Relaxed structures: Fm-3m NaF(100) on I4/mmm Ca4Sb2O(001)

2 cells of NaF(100) on 1 of Ca4Sb2O(001), with [010] along [010]; the film is strained by +2.9% and +2.9% in the plane and −0.8% along its normal. The learned potential PET-MAD placed the film on the substrate, for up to three pairs of terminations. DFT then relaxed up to 6 Å on each side of the interface, with the rest of the substrate held and the rest of the film rigid, and the same atoms of each slab alone.

The interface (12 Ca, 16 F, 16 Na, 3 O and 6 Sb atoms), relaxed in r2SCAN+rVV10:
53
Lattice="4.679 0 0 0 4.679 0 0 0 53.76" pbc="T T F"
Ca 0 0 6.821
Sb 2.336 2.341 7.057
Ca 0.001 2.338 9.347
O 0 4.677 9.29
Ca 2.338 4.676 9.346
Sb 2.339 2.339 11.614
Ca 0 0 12.036
Ca 2.339 2.339 14.79
Sb 0 0 15.212
Ca 2.339 0 17.476
Ca 0 2.339 17.476
O 2.339 2.339 17.476
Sb 0 0 19.74
Ca 2.339 2.339 20.162
Ca 0 0 22.916
Sb 2.339 2.339 23.338
Ca 0.001 2.339 25.615
Ca 2.34 4.678 25.615
O 0.001 4.678 25.66
Sb 2.341 2.338 27.913
Ca 0.002 4.678 28.222
F 0.004 4.675 30.57
Na 0.005 2.335 30.928
Na 2.344 4.674 30.928
F 2.344 2.334 31.258
F 0.005 2.333 33.294
Na 0.005 4.673 33.268
F 2.345 4.673 33.294
Na 2.345 2.333 33.373
Na 0.006 2.333 35.57
F 2.346 2.333 35.609
F 0.006 4.672 35.563
Na 2.346 4.672 35.57
F 0.006 2.333 37.847
Na 2.346 2.333 37.847
Na 0.006 4.672 37.847
F 2.346 4.672 37.847
Na 0.006 2.333 40.101
F 2.346 2.333 40.101
F 0.006 4.672 40.101
Na 2.346 4.672 40.101
F 0.006 2.333 42.355
Na 2.346 2.333 42.355
Na 0.006 4.672 42.355
F 2.346 4.672 42.355
Na 0.012 2.337 44.627
F 2.351 2.336 44.623
F 0.011 4.675 44.623
Na 2.352 4.676 44.627
F 0.006 2.332 46.912
Na 2.345 2.332 46.881
Na 0.006 4.671 46.881
F 2.346 4.671 46.912

The strained slab of Fm-3m NaF(100) alone (16 F and 16 Na atoms), relaxed in r2SCAN+rVV10:
32
Lattice="4.679 0 0 0 4.679 0 0 0 30.24" pbc="T T F"
Na 0.016 2.32 7.203
F 2.356 2.321 7.177
F 0.017 4.66 7.173
Na 2.358 4.656 7.208
F 0.014 2.322 9.466
Na 2.352 2.324 9.464
Na 0.013 4.661 9.462
F 2.354 4.662 9.468
Na 0.01 2.323 11.734
F 2.352 2.325 11.734
F 0.012 4.663 11.735
Na 2.352 4.666 11.735
F 0.012 2.327 14.002
Na 2.351 2.327 14.002
Na 0.012 4.666 14.002
F 2.351 4.666 14.002
Na 0.012 2.327 16.256
F 2.351 2.327 16.256
F 0.012 4.666 16.256
Na 2.351 4.666 16.256
F 0.012 2.327 18.51
Na 2.351 2.327 18.51
Na 0.012 4.666 18.51
F 2.351 4.666 18.51
Na 0.018 2.331 20.782
F 2.357 2.33 20.778
F 0.017 4.67 20.778
Na 2.358 4.67 20.782
Na 2.351 2.326 23.036
Na 0.012 4.666 23.036
F 0.012 2.326 23.067
F 2.352 4.666 23.067
